Relaxed structures from a DFT study of these cases:
- an S vacancy with added 2 F near the interface of amorphous SiO2 on monolayer MoS2
- an S vacancy near the interface of amorphous SiO2 on monolayer MoS2

They can include metastable forms and reference structures, such as a clean host or a free molecule. Learned potentials proposed many of the starting structures, and made any amorphous part.

A periodic cell (F2H8Mo16O86S31Si41, charge -1, net moment 1 μB), relaxed in r2SCAN+rVV10:
184
Lattice="12.6898 0 0 0 10.9897 0 0 0 22.2049" pbc="T T T"
S 10.716 2.141 1.53
S 4.391 2.171 1.487
S 7.534 2.166 1.524
S 9.116 4.904 1.548
S 2.778 10.345 1.501
S 5.942 10.388 1.533
S 9.124 10.391 1.537
S 1.19 2.144 1.559
S 2.729 4.901 1.574
S 5.929 4.899 1.556
S 12.307 4.911 1.553
S 1.186 7.645 1.61
S 4.339 7.617 1.566
S 7.524 7.64 1.561
S 10.716 7.661 1.57
S 12.278 10.429 1.567
Mo 2.836 1.195 2.985
Mo 5.946 1.248 3.072
Mo 9.11 1.246 3.08
Mo 12.274 1.266 3.115
Mo 1.155 3.97 3.116
Mo 4.334 3.973 3.104
Mo 7.528 3.983 3.101
Mo 10.706 3.98 3.09
Mo 5.937 6.722 3.116
Mo 9.122 6.733 3.111
Mo 12.279 6.732 3.132
Mo 1.181 9.511 3.125
Mo 4.351 9.468 3.09
Mo 7.533 9.486 3.092
Mo 10.704 9.498 3.119
Mo 2.764 6.716 3.15
F 0.93 2.296 4.413
S 4.311 2.129 4.63
S 7.521 2.15 4.648
S 10.677 2.16 4.643
S 2.774 10.448 4.637
S 5.944 10.411 4.628
S 2.745 4.85 4.682
S 5.931 4.884 4.661
S 9.12 4.893 4.661
S 12.28 4.886 4.669
S 1.172 7.669 4.693
S 4.36 7.654 4.68
S 7.53 7.656 4.663
S 10.695 7.66 4.673
S 9.104 10.418 4.655
S 12.287 10.438 4.673
F 1.265 0.409 6.794
H 0.381 0.935 6.876
O 11.941 1.677 7.025
H 4.914 8.832 7.079
O 9.863 9.054 7.464
O 4.811 9.689 7.5
H 12.461 7.133 7.643
H 10.515 8.342 7.596
O 11.406 4.276 7.708
O 11.562 6.947 7.934
O 7.47 9.963 7.879
Si 12.219 2.877 7.976
O 1.154 3.261 8.024
Si 5.983 10.288 8.432
O 5.68 0.879 8.586
Si 8.745 9.25 8.596
Si 11.302 5.527 8.714
O 3.577 2.471 8.886
Si 2.023 2.667 9.243
O 9.789 5.628 9.282
O 8.332 7.832 9.269
Si 5.018 2.042 9.476
O 6.017 3.306 9.477
O 7.072 5.607 9.524
O 11.857 2.553 9.581
O 1.395 1.231 9.743
O 9.21 10.173 9.835
O 12.44 5.368 9.857
Si 8.463 6.358 9.862
O 5.973 9.634 9.915
O 11.651 0.029 10.343
Si 5.992 4.692 10.294
O 4.494 5.289 10.257
Si 12.582 1.353 10.371
O 1.817 3.715 10.501
O 2.099 6.308 10.473
O 4.22 7.817 10.622
Si 1.044 5.106 10.774
Si 10.121 10.959 10.871
O 9.518 1.479 11.042
O 4.877 1.667 11.049
Si 3.609 6.395 11.024
Si 4.965 9.152 11.057
O 3.841 10.285 11.329
O 8.545 6.273 11.484
O 6.304 4.571 11.889
O 0.157 1.705 11.952
Si 4.157 0.687 12.1
O 11.003 6.192 12.057
O 9.6 3.863 12.191
Si 9.055 2.343 12.326
O 7.431 2.348 12.428
O 0.654 5.246 12.364
Si 9.596 5.479 12.407
O 5.858 8.931 12.4
O 10.072 10.262 12.354
O 1.16 10.31 12.484
O 2.792 1.372 12.609
O 3.611 6.207 12.648
Si 1.255 0.912 12.823
O 0.253 7.852 12.781
Si 12.33 6.368 12.958
Si 6.509 3.506 13.074
O 5.18 0.299 13.307
Si 1.13 9.02 13.448
Si 6.196 10.044 13.535
O 7.718 10.544 13.483
O 9.546 1.491 13.638
O 5.104 2.995 13.712
O 2.652 8.467 13.667
Si 9.293 10.863 13.652
O 9.335 5.747 13.972
Si 3.227 6.986 14.011
O 7.314 4.128 14.347
O 0.9 1.131 14.381
O 11.86 6.232 14.512
O 2.045 6.261 14.883
O 4.576 7.085 14.921
O 0.511 9.536 14.871
O 5.964 9.365 14.973
O 9.839 10.213 15.015
Si 10.353 6.227 15.123
Si 4.5 3.086 15.216
O 3.264 4.094 15.215
Si 0.707 0.015 15.534
O 9.732 7.643 15.594
O 3.99 1.645 15.729
Si 5.249 8.219 15.85
Si 7.202 3.903 15.946
Si 2.241 5.074 15.973
O 5.625 3.663 16.245
Si 9.687 9.134 16.203
O 12.167 0.51 16.417
O 8.023 2.572 16.406
O 0.942 4.197 16.438
O 10.378 5.189 16.364
O 2.038 10.981 16.448
O 4.092 8.937 16.728
O 7.811 5.136 16.815
O 6.374 7.659 16.896
Si 3.092 1.1 16.955
O 8.294 9.437 17.01
O 10.965 9.206 17.172
O 2.865 5.698 17.342
O 10.025 1.331 17.574
Si 9.278 5.115 17.555
O 2.316 2.317 17.68
Si 11.594 1.083 17.804
Si 8.773 2.301 17.83
Si 1.029 3.308 17.819
Si 7.132 8.706 17.904
O 4.058 0.343 18.003
Si 4.292 9.733 18.129
O 12.389 2.459 18.151
O 9.356 3.722 18.372
O 9.599 6.346 18.521
O 5.898 9.621 18.496
O 0.461 8.773 18.588
Si 11.626 9.336 18.64
H 7.166 0.99 18.729
O 7.754 1.72 18.94
Si 2.522 5.504 18.933
O 1.372 4.342 19.018
O 11.74 10.937 18.962
O 3.166 9.142 19.123
O 7.903 8.149 19.206
H 4.345 4.339 19.533
O 1.96 6.859 19.578
Si 9.339 7.494 19.627
Si 1.743 8.46 19.558
O 10.599 8.54 19.622
O 3.852 5.127 19.768
O 1.301 9.037 20.992
O 9.208 6.807 21.068
H 8.579 7.146 21.717
H 1.496 8.545 21.799

A periodic cell (F2H8Mo16O86S31Si41), relaxed in r2SCAN+rVV10:
184
Lattice="12.6898 0 0 0 10.9897 0 0 0 22.2049" pbc="T T T"
S 8.792 2.784 1.431
S 7.21 5.545 1.444
S 7.173 0.032 1.458
S 10.371 0.01 1.465
S 3.989 0.095 1.544
S 5.6 2.784 1.452
S 10.423 5.506 1.484
S 4.008 5.572 1.483
S 11.969 8.234 1.508
S 5.601 8.325 1.476
S 8.797 8.28 1.457
S 0.831 0.074 1.61
S 12.003 2.745 1.578
S 0.903 5.514 1.553
S 2.429 8.319 1.569
S 2.338 2.746 1.735
Mo 7.213 1.88 2.997
Mo 10.318 1.854 3.027
Mo 5.635 4.641 3.003
Mo 8.793 4.611 3.001
Mo 10.359 7.339 3.035
Mo 7.207 7.38 3.003
Mo 8.764 10.1 3.012
Mo 4.105 1.934 3.085
Mo 11.963 4.607 3.095
Mo 2.532 4.673 3.107
Mo 0.855 7.339 3.101
Mo 4.055 7.398 3.057
Mo 11.915 10.047 3.066
Mo 2.428 10.133 3.137
Mo 5.596 10.148 3.054
Mo 0.731 1.8 3.315
F 3.104 3.17 4.4
S 10.309 0.007 4.579
S 4.027 0.116 4.64
S 7.203 0.059 4.577
S 5.718 2.823 4.585
S 8.756 2.791 4.57
S 11.743 2.809 4.637
S 7.218 5.546 4.556
S 10.336 5.526 4.6
S 4.12 5.608 4.613
S 11.915 8.222 4.628
S 5.652 8.307 4.583
S 8.768 8.276 4.575
S 0.885 5.489 4.66
S 2.46 8.269 4.651
S 0.743 10.844 4.685
F 1.4 2.195 5.161
H 4.838 8.765 6.852
O 11.155 1.356 7.136
H 11.862 6.714 7.316
O 4.608 9.565 7.336
H 10.813 0.538 7.512
O 10.963 3.954 7.688
H 10.23 8.339 7.715
O 11.04 6.636 7.813
O 9.694 9.15 7.754
O 0.629 2.757 7.965
O 7.191 9.859 8.006
Si 11.695 2.559 8.066
Si 5.648 10.092 8.453
O 5.284 0.653 8.712
Si 10.83 5.25 8.659
Si 8.413 9.081 8.741
O 3.099 2.139 8.896
O 8.013 7.558 9.108
Si 1.545 2.331 9.24
O 9.329 5.303 9.246
Si 4.565 1.834 9.529
O 5.51 3.132 9.452
O 6.61 5.414 9.497
O 11.375 2.231 9.642
O 0.914 0.909 9.785
O 11.987 5.111 9.781
Si 8.032 6.114 9.801
O 5.513 9.277 9.841
O 8.723 9.816 10.145
Si 5.533 4.508 10.292
O 4.046 5.128 10.269
O 1.312 3.451 10.411
O 11.186 10.734 10.427
Si 12.13 1.058 10.474
O 1.636 6.05 10.458
Si 0.574 4.859 10.732
O 3.672 7.645 10.711
O 9.107 1.225 11.147
O 4.428 1.547 11.119
Si 3.127 6.187 11.057
Si 4.523 8.943 11.055
Si 9.688 10.691 11.064
O 3.466 10.146 11.29
O 8.115 6.078 11.42
O 5.865 4.361 11.881
O 12.419 1.461 12.02
O 10.56 5.983 12.009
Si 3.746 0.506 12.144
O 9.142 3.662 12.19
O 0.175 4.984 12.316
O 6.978 2.135 12.421
Si 8.602 2.143 12.384
Si 9.145 5.286 12.373
O 5.451 8.748 12.375
O 0.745 10.074 12.522
O 9.728 10.087 12.574
O 2.36 1.149 12.661
O 3.12 5.955 12.672
O 12.536 7.607 12.767
Si 0.837 0.667 12.895
Si 11.884 6.136 12.924
Si 6.054 3.292 13.072
O 4.756 0.077 13.343
Si 0.698 8.773 13.477
O 7.296 10.343 13.52
Si 5.779 9.82 13.552
O 9.064 1.34 13.737
O 4.651 2.779 13.713
O 2.219 8.229 13.706
Si 8.847 10.707 13.802
O 8.864 5.594 13.924
Si 2.777 6.739 14.046
O 6.871 3.898 14.345
O 0.462 0.879 14.444
O 11.402 6.005 14.469
O 1.591 6.019 14.916
O 4.138 6.832 14.935
O 0.061 9.282 14.895
O 5.555 9.091 14.966
Si 9.894 6.043 15.081
Si 4.052 2.846 15.225
O 2.817 3.855 15.233
O 9.334 10.092 15.197
O 9.309 7.476 15.547
Si 0.267 10.739 15.587
O 3.542 1.401 15.73
Si 6.76 3.667 15.946
Si 4.821 7.967 15.861
Si 1.797 4.829 16.003
O 5.187 3.41 16.247
O 9.91 4.992 16.307
Si 9.236 8.907 16.285
O 7.601 2.352 16.418
O 11.732 0.235 16.479
O 0.502 3.949 16.475
O 1.609 10.717 16.485
O 3.669 8.71 16.725
O 7.353 4.914 16.804
O 5.922 7.399 16.927
Si 2.663 0.85 16.97
O 7.858 9.139 17.132
O 10.526 8.928 17.242
O 2.433 5.453 17.365
Si 8.833 4.917 17.514
O 9.595 1.118 17.618
O 1.889 2.067 17.698
Si 8.354 2.109 17.847
Si 11.157 0.837 17.856
Si 0.604 3.057 17.854
O 3.641 0.099 18.012
Si 6.667 8.409 17.981
Si 3.854 9.486 18.139
O 11.97 2.203 18.197
O 8.944 3.541 18.355
O 9.147 6.175 18.45
O 5.442 9.341 18.554
O 12.669 8.502 18.711
Si 11.156 9.09 18.72
H 6.766 0.816 18.796
O 7.33 1.572 18.977
Si 2.099 5.258 18.959
O 11.275 10.693 19.02
O 0.956 4.09 19.052
O 2.721 8.893 19.123
O 7.398 7.819 19.298
H 3.939 4.106 19.503
O 1.542 6.612 19.608
Si 8.886 7.234 19.646
Si 1.314 8.21 19.6
O 10.103 8.318 19.698
O 3.439 4.877 19.782
O 8.875 6.534 21.094
O 0.933 8.793 21.054
H 8.094 6.048 21.378
H 1.603 8.756 21.748

A periodic cell (F2H8Mo16O86S31Si41), relaxed in r2SCAN+rVV10:
184
Lattice="12.6898 0 0 0 10.9897 0 0 0 22.2049" pbc="T T T"
S 0.802 0.092 1.492
S 4.017 0.094 1.49
S 7.18 0.108 1.506
S 10.33 0.102 1.503
S 8.76 2.815 1.547
S 7.153 5.526 1.545
S 10.367 5.532 1.542
S 2.424 8.307 1.515
S 5.61 8.312 1.481
S 8.763 8.321 1.495
S 11.899 8.307 1.49
S 5.553 2.812 1.577
S 11.964 2.811 1.57
S 3.953 5.545 1.628
S 0.876 5.553 1.625
S 2.411 2.94 1.759
Mo 7.19 7.396 3.05
Mo 2.413 10.148 3.038
Mo 5.607 10.142 3.044
Mo 11.902 10.136 3.045
Mo 0.825 1.817 3.116
Mo 4.001 1.819 3.117
Mo 7.166 1.911 3.108
Mo 10.352 1.907 3.104
Mo 8.763 4.64 3.096
Mo 5.581 4.653 3.145
Mo 11.935 4.658 3.137
Mo 0.791 7.45 3.074
Mo 4.039 7.443 3.072
Mo 10.33 7.395 3.061
Mo 8.753 10.15 3.054
Mo 2.415 4.793 3.356
F 2.412 2.076 4.415
S 7.176 0.062 4.628
S 10.325 0.052 4.611
S 5.642 8.337 4.601
S 8.753 8.318 4.613
S 11.882 8.343 4.621
S 2.416 8.355 4.613
S 0.789 10.976 4.623
S 4.03 10.982 4.617
S 5.545 2.8 4.678
S 8.763 2.814 4.665
S 11.975 2.81 4.654
S 7.199 5.584 4.652
S 10.321 5.579 4.652
S 0.699 5.747 4.699
S 4.126 5.745 4.701
F 2.415 4.029 5.219
H 4.79 8.705 6.926
O 11.159 1.344 7.13
H 11.878 6.699 7.307
O 4.603 9.542 7.359
H 10.79 0.539 7.51
O 10.986 3.947 7.676
H 10.247 8.332 7.71
O 9.707 9.14 7.749
O 11.059 6.631 7.811
O 0.645 2.72 7.933
O 7.199 9.835 7.998
Si 11.707 2.548 8.053
Si 5.661 10.074 8.459
Si 10.845 5.24 8.65
O 5.303 0.637 8.705
Si 8.425 9.065 8.733
O 3.113 2.116 8.878
O 8.03 7.541 9.102
Si 1.56 2.313 9.219
O 9.343 5.287 9.236
O 5.523 3.116 9.443
Si 4.577 1.818 9.517
O 6.625 5.397 9.487
O 11.394 2.224 9.632
O 0.927 0.894 9.772
O 11.999 5.099 9.774
Si 8.047 6.096 9.793
O 5.54 9.268 9.853
O 8.733 9.804 10.135
Si 5.545 4.493 10.28
O 4.059 5.112 10.255
O 1.324 3.438 10.384
O 1.649 6.037 10.448
O 11.196 10.725 10.413
Si 12.144 1.046 10.462
Si 0.588 4.844 10.719
O 3.689 7.629 10.695
Si 3.141 6.172 11.043
O 9.118 1.212 11.136
O 4.433 1.532 11.106
Si 4.536 8.925 11.054
Si 9.699 10.678 11.053
O 3.477 10.128 11.284
O 8.129 6.06 11.412
O 5.876 4.347 11.869
O 12.433 1.447 12.007
O 10.573 5.962 12.003
Si 3.756 0.49 12.134
O 9.152 3.645 12.183
O 0.19 4.964 12.305
O 6.986 2.12 12.411
Si 8.61 2.127 12.375
Si 9.157 5.268 12.367
O 5.452 8.724 12.381
O 0.753 10.056 12.509
O 9.738 10.073 12.562
O 2.37 1.13 12.655
O 3.135 5.94 12.658
O 12.548 7.586 12.754
Si 0.846 0.649 12.885
Si 11.898 6.114 12.916
Si 6.064 3.279 13.06
O 4.77 0.065 13.332
Si 0.708 8.753 13.463
O 7.306 10.32 13.513
Si 5.785 9.804 13.55
O 9.07 1.322 13.727
O 4.662 2.764 13.701
O 2.23 8.212 13.692
Si 8.856 10.689 13.791
O 8.878 5.573 13.919
Si 2.788 6.722 14.032
O 6.881 3.886 14.333
O 0.465 0.859 14.432
O 11.414 5.988 14.462
O 1.602 6 14.899
O 4.148 6.816 14.923
O 0.071 9.26 14.882
O 5.555 9.084 14.968
Si 9.907 6.029 15.076
Si 4.063 2.831 15.213
O 2.823 3.833 15.219
O 9.345 10.076 15.185
O 9.316 7.461 15.536
Si 0.279 10.716 15.575
O 3.56 1.384 15.719
Si 6.77 3.654 15.934
Si 4.825 7.95 15.855
Si 1.804 4.809 15.987
O 5.196 3.401 16.235
O 9.925 4.987 16.31
Si 9.239 8.892 16.274
O 7.608 2.335 16.401
O 11.749 0.207 16.476
O 0.509 3.931 16.459
O 1.627 10.694 16.462
O 3.67 8.683 16.722
O 7.367 4.896 16.797
O 5.928 7.38 16.917
Si 2.675 0.83 16.954
O 7.857 9.126 17.114
O 10.522 8.912 17.238
O 2.441 5.433 17.348
Si 8.844 4.897 17.513
O 9.605 1.096 17.594
O 1.894 2.043 17.679
Si 11.165 0.816 17.845
Si 8.363 2.084 17.828
Si 0.611 3.037 17.837
O 3.648 0.079 18
Si 6.671 8.394 17.968
Si 3.857 9.465 18.132
O 11.976 2.184 18.182
O 8.954 3.514 18.341
O 9.151 6.141 18.471
O 5.444 9.32 18.545
O 12.672 8.487 18.687
Si 11.159 9.072 18.712
H 6.77 0.791 18.768
Si 2.107 5.239 18.941
O 7.34 1.542 18.955
O 0.966 4.068 19.035
O 11.275 10.676 19.015
O 2.72 8.88 19.118
O 7.407 7.807 19.283
H 3.944 4.09 19.503
O 1.543 6.594 19.584
Si 1.312 8.191 19.583
Si 8.888 7.218 19.65
O 10.112 8.296 19.695
O 3.446 4.866 19.768
O 0.917 8.765 21.036
O 8.858 6.547 21.113
H 8.079 6.053 21.386
H 1.577 8.702 21.739

A periodic cell (F2H8Mo16O86S31Si41), relaxed in r2SCAN+rVV10:
184
Lattice="12.6898 0 0 0 10.9897 0 0 0 22.2049" pbc="T T T"
S 0.757 0.032 1.542
S 3.94 0.039 1.527
S 7.114 0.018 1.542
S 10.281 0.011 1.546
S 5.521 2.729 1.541
S 11.875 2.739 1.526
S 2.358 2.76 1.507
S 0.79 5.537 1.526
S 3.922 5.518 1.528
S 7.107 5.488 1.545
S 10.293 5.503 1.544
S 5.521 8.25 1.537
S 8.704 8.259 1.547
S 8.699 2.748 1.55
S 2.368 8.28 1.589
S 11.872 8.259 1.556
Mo 3.927 1.834 3.087
Mo 7.109 1.839 3.112
Mo 10.29 1.842 3.107
Mo 0.778 1.855 3.067
Mo 2.352 4.593 3.059
Mo 5.499 4.572 3.089
Mo 8.705 4.578 3.1
Mo 11.897 4.587 3.077
Mo 0.77 7.349 3.116
Mo 3.947 7.333 3.11
Mo 7.114 7.332 3.088
Mo 10.288 7.336 3.103
Mo 2.368 10.145 3.121
Mo 5.505 10.098 3.072
Mo 8.692 10.081 3.101
Mo 11.872 10.096 3.106
F 2.338 2.81 4.267
S 11.915 2.768 4.625
S 0.789 5.486 4.646
S 3.915 5.475 4.646
S 7.098 5.493 4.644
S 10.302 5.493 4.645
S 5.532 8.263 4.639
S 7.089 0.004 4.66
S 10.271 0.005 4.652
S 0.771 0.064 4.656
S 3.895 0.094 4.709
S 5.488 2.747 4.654
S 8.703 2.755 4.667
S 8.69 8.243 4.654
S 2.365 8.285 4.667
S 11.871 8.263 4.669
F 2.732 1.089 6.107
H 4.824 8.688 6.944
O 11.141 1.396 7.119
H 11.921 6.787 7.396
O 4.619 9.531 7.358
H 10.845 0.561 7.497
O 10.987 3.983 7.671
H 10.243 8.344 7.702
O 9.709 9.156 7.735
O 11.059 6.666 7.81
O 0.646 2.774 7.92
Si 11.713 2.586 8.049
O 7.208 9.864 7.994
Si 5.664 10.096 8.449
Si 10.85 5.274 8.649
O 5.304 0.659 8.683
Si 8.432 9.092 8.728
O 3.133 2.185 8.894
O 8.034 7.569 9.102
Si 1.574 2.341 9.19
O 9.347 5.315 9.231
O 5.557 3.128 9.444
Si 4.592 1.839 9.503
O 6.631 5.425 9.487
O 11.403 2.252 9.625
O 0.938 0.922 9.74
O 12.011 5.14 9.764
Si 8.052 6.125 9.793
O 5.556 9.301 9.854
O 8.753 9.828 10.128
Si 5.562 4.505 10.278
O 4.07 5.114 10.253
Si 12.164 1.074 10.445
O 1.32 3.458 10.369
O 1.667 6.056 10.44
O 11.214 10.752 10.402
Si 0.6 4.866 10.708
O 3.722 7.635 10.687
Si 3.159 6.184 11.037
Si 4.555 8.94 11.05
Si 9.719 10.703 11.044
O 9.136 1.235 11.132
O 4.458 1.534 11.093
O 3.487 10.131 11.29
O 8.139 6.083 11.412
O 5.894 4.367 11.868
O 12.458 1.468 11.992
O 10.583 5.983 11.998
Si 3.776 0.502 12.124
O 9.165 3.666 12.182
O 0.202 4.986 12.294
O 7.004 2.137 12.412
Si 8.627 2.147 12.372
Si 9.168 5.29 12.364
O 5.473 8.739 12.378
O 0.769 10.075 12.501
O 2.392 1.146 12.648
O 9.759 10.095 12.554
O 3.149 5.956 12.652
O 12.559 7.607 12.746
Si 0.866 0.668 12.873
Si 11.909 6.135 12.907
Si 6.082 3.297 13.058
O 4.791 0.083 13.324
Si 0.722 8.773 13.454
Si 5.804 9.821 13.544
O 7.326 10.333 13.513
O 9.089 1.34 13.723
O 4.679 2.783 13.699
O 2.242 8.228 13.686
Si 8.876 10.707 13.785
O 8.892 5.595 13.917
Si 2.802 6.74 14.025
O 6.897 3.906 14.332
O 0.48 0.879 14.42
O 11.43 6.006 14.455
O 1.618 6.015 14.894
O 4.162 6.835 14.917
O 0.084 9.28 14.873
O 5.565 9.106 14.964
Si 9.923 6.047 15.071
Si 4.081 2.848 15.21
O 2.836 3.844 15.215
O 9.37 10.093 15.179
O 9.336 7.479 15.536
Si 0.296 10.737 15.563
O 3.584 1.399 15.719
Si 4.838 7.969 15.848
Si 6.785 3.674 15.932
Si 1.82 4.825 15.98
O 5.211 3.423 16.233
O 9.942 5.004 16.306
Si 9.26 8.911 16.27
O 7.622 2.354 16.399
O 1.646 10.711 16.448
O 11.771 0.227 16.471
O 0.524 3.949 16.456
O 3.682 8.694 16.722
O 7.384 4.915 16.797
Si 2.691 0.845 16.948
O 5.945 7.399 16.907
O 7.877 9.146 17.109
O 10.543 8.929 17.237
O 2.46 5.447 17.342
Si 8.863 4.915 17.509
O 9.622 1.114 17.586
O 1.908 2.058 17.672
Si 11.182 0.835 17.839
Si 8.38 2.102 17.823
Si 0.628 3.053 17.832
O 3.658 0.092 17.998
Si 6.688 8.413 17.958
Si 3.871 9.479 18.13
O 11.992 2.202 18.18
O 8.973 3.531 18.337
O 9.171 6.156 18.47
O 5.461 9.338 18.539
O 12.688 8.507 18.704
Si 11.174 9.092 18.713
H 6.788 0.81 18.763
Si 2.127 5.253 18.934
O 7.361 1.557 18.953
O 0.987 4.082 19.032
O 11.291 10.696 19.011
O 2.737 8.895 19.122
O 7.422 7.822 19.273
H 3.988 4.13 19.457
O 1.562 6.604 19.582
Si 8.902 7.237 19.644
Si 1.333 8.202 19.591
O 10.125 8.316 19.693
O 3.468 4.878 19.758
O 8.864 6.568 21.109
O 0.946 8.759 21.055
H 8.081 6.077 21.373
H 1.607 8.684 21.754

A periodic cell (F2H8Mo16O86S31Si41), relaxed in r2SCAN+rVV10:
184
Lattice="12.6898 0 0 0 10.9897 0 0 0 22.2049" pbc="T T T"
S 4.1 5.684 1.348
S 4.016 0.123 1.449
S 5.631 8.374 1.442
S 0.778 0.074 1.46
S 7.163 0.126 1.482
S 10.303 0.102 1.485
S 2.433 2.826 1.479
S 5.555 2.836 1.488
S 8.729 2.844 1.513
S 7.197 5.584 1.485
S 10.336 5.572 1.524
S 0.754 5.656 1.49
S 8.761 8.349 1.476
S 11.871 8.349 1.471
S 2.438 8.355 1.464
S 11.892 2.808 1.576
Mo 2.558 4.895 2.885
Mo 3.976 1.897 3.031
Mo 5.572 4.716 3.01
Mo 4.069 7.44 2.994
Mo 7.183 7.434 3.02
Mo 0.806 7.5 3.015
Mo 2.412 10.179 3.002
Mo 5.587 10.177 3.021
Mo 8.73 10.164 3.04
Mo 11.892 10.158 3.041
Mo 0.823 1.732 3.116
Mo 7.13 1.943 3.061
Mo 10.267 1.892 3.083
Mo 8.751 4.676 3.073
Mo 11.857 4.73 3.129
Mo 10.312 7.415 3.054
F 0.994 3.682 3.436
F 2.445 2.301 4.4
S 2.452 8.362 4.543
S 4.004 0.082 4.567
S 7.143 0.1 4.601
S 10.287 0.054 4.607
S 8.698 2.838 4.636
S 5.508 2.872 4.591
S 4.014 5.618 4.574
S 7.147 5.603 4.59
S 0.86 5.795 4.622
S 5.608 8.344 4.57
S 8.73 8.339 4.604
S 11.896 8.347 4.596
S 0.808 10.956 4.636
S 11.802 2.742 4.668
S 10.295 5.616 4.662
H 4.855 8.849 6.773
O 11.188 1.288 7.171
H 11.886 6.673 7.309
O 4.631 9.624 7.299
H 10.78 0.507 7.561
O 10.986 3.915 7.688
H 10.262 8.341 7.719
O 11.065 6.601 7.808
O 9.723 9.149 7.765
O 0.654 2.701 7.944
O 7.213 9.839 8.008
Si 11.714 2.52 8.07
Si 5.669 10.081 8.447
Si 10.848 5.215 8.655
Si 8.436 9.063 8.743
O 5.332 0.637 8.765
O 3.121 2.099 8.894
O 8.05 7.536 9.1
Si 1.566 2.293 9.236
O 9.346 5.271 9.239
Si 4.587 1.824 9.546
O 5.516 3.132 9.451
O 6.63 5.402 9.497
O 11.407 2.214 9.653
O 0.934 0.876 9.787
O 12.001 5.076 9.78
Si 8.057 6.093 9.796
O 5.502 9.21 9.797
O 8.733 9.796 10.151
Si 5.549 4.505 10.295
O 4.069 5.139 10.269
O 1.329 3.422 10.397
O 11.199 10.713 10.423
Si 12.151 1.031 10.479
O 1.645 6.019 10.459
Si 0.587 4.825 10.731
O 3.64 7.648 10.743
Si 4.529 8.931 11.039
O 9.122 1.207 11.144
O 4.439 1.569 11.14
Si 3.13 6.173 11.066
Si 9.702 10.673 11.064
O 3.502 10.16 11.265
O 8.141 6.061 11.415
O 5.878 4.351 11.883
O 12.44 1.431 12.023
O 10.583 5.964 12.008
Si 3.768 0.503 12.149
O 9.163 3.644 12.184
O 0.189 4.948 12.316
O 5.474 8.744 12.348
O 6.994 2.124 12.417
Si 8.618 2.128 12.381
Si 9.167 5.268 12.37
O 0.772 10.045 12.525
O 9.748 10.072 12.575
O 2.377 1.129 12.671
O 3.124 5.922 12.677
O 12.568 7.575 12.765
Si 0.857 0.639 12.901
Si 11.906 6.108 12.925
Si 6.069 3.279 13.072
O 4.774 0.059 13.345
Si 0.723 8.744 13.48
Si 5.798 9.8 13.54
O 7.314 10.329 13.512
O 9.079 1.325 13.734
O 4.668 2.761 13.718
O 2.243 8.203 13.714
Si 8.863 10.693 13.8
O 8.884 5.571 13.922
Si 2.793 6.709 14.053
O 6.888 3.881 14.346
O 0.475 0.85 14.447
O 11.419 5.986 14.469
O 1.607 5.995 14.927
O 4.158 6.798 14.934
O 5.577 9.054 14.945
O 0.079 9.252 14.895
Si 9.91 6.026 15.08
Si 4.071 2.825 15.23
O 2.836 3.833 15.243
O 9.347 10.078 15.194
O 9.318 7.459 15.539
Si 0.285 10.708 15.59
O 3.56 1.379 15.732
Si 6.78 3.644 15.947
Si 4.842 7.94 15.852
Si 1.814 4.804 16.014
O 5.208 3.385 16.251
O 9.929 4.981 16.311
Si 9.242 8.889 16.279
O 7.623 2.328 16.411
O 11.751 0.202 16.483
O 0.518 3.923 16.48
O 1.629 10.689 16.482
O 3.692 8.691 16.71
O 7.374 4.888 16.809
O 5.941 7.374 16.92
Si 2.68 0.824 16.971
O 7.862 9.124 17.12
O 10.526 8.907 17.239
O 2.447 5.425 17.378
Si 8.854 4.891 17.519
O 9.611 1.084 17.616
O 1.903 2.037 17.701
Si 8.373 2.08 17.841
Si 11.173 0.806 17.858
Si 0.618 3.028 17.858
O 3.657 0.071 18.011
Si 6.68 8.387 17.975
Si 3.868 9.457 18.131
O 11.983 2.173 18.197
O 8.97 3.509 18.348
O 9.165 6.138 18.471
O 5.452 9.309 18.553
O 12.682 8.469 18.669
Si 11.171 9.061 18.711
H 6.776 0.796 18.787
O 7.346 1.547 18.969
Si 2.107 5.23 18.971
O 11.293 10.662 19.021
O 0.968 4.058 19.059
O 2.729 8.858 19.104
O 7.42 7.8 19.288
H 3.92 4.058 19.569
O 1.544 6.586 19.609
Si 1.317 8.184 19.577
Si 8.902 7.212 19.652
O 10.128 8.286 19.696
O 3.441 4.855 19.805
O 0.911 8.789 21.015
O 8.874 6.536 21.111
H 8.078 6.084 21.408
H 1.562 8.722 21.727
